Relaxed crystal structures

RbAu (Fm-3m), relaxed in r2SCANh:
{"group": "Fm-3m", "cell": {"a": 6.981}, "sites": [["Rb", "4a", 0, 0, 0], ["Au", "4b", 0.5, 0.5, 0.5]]}
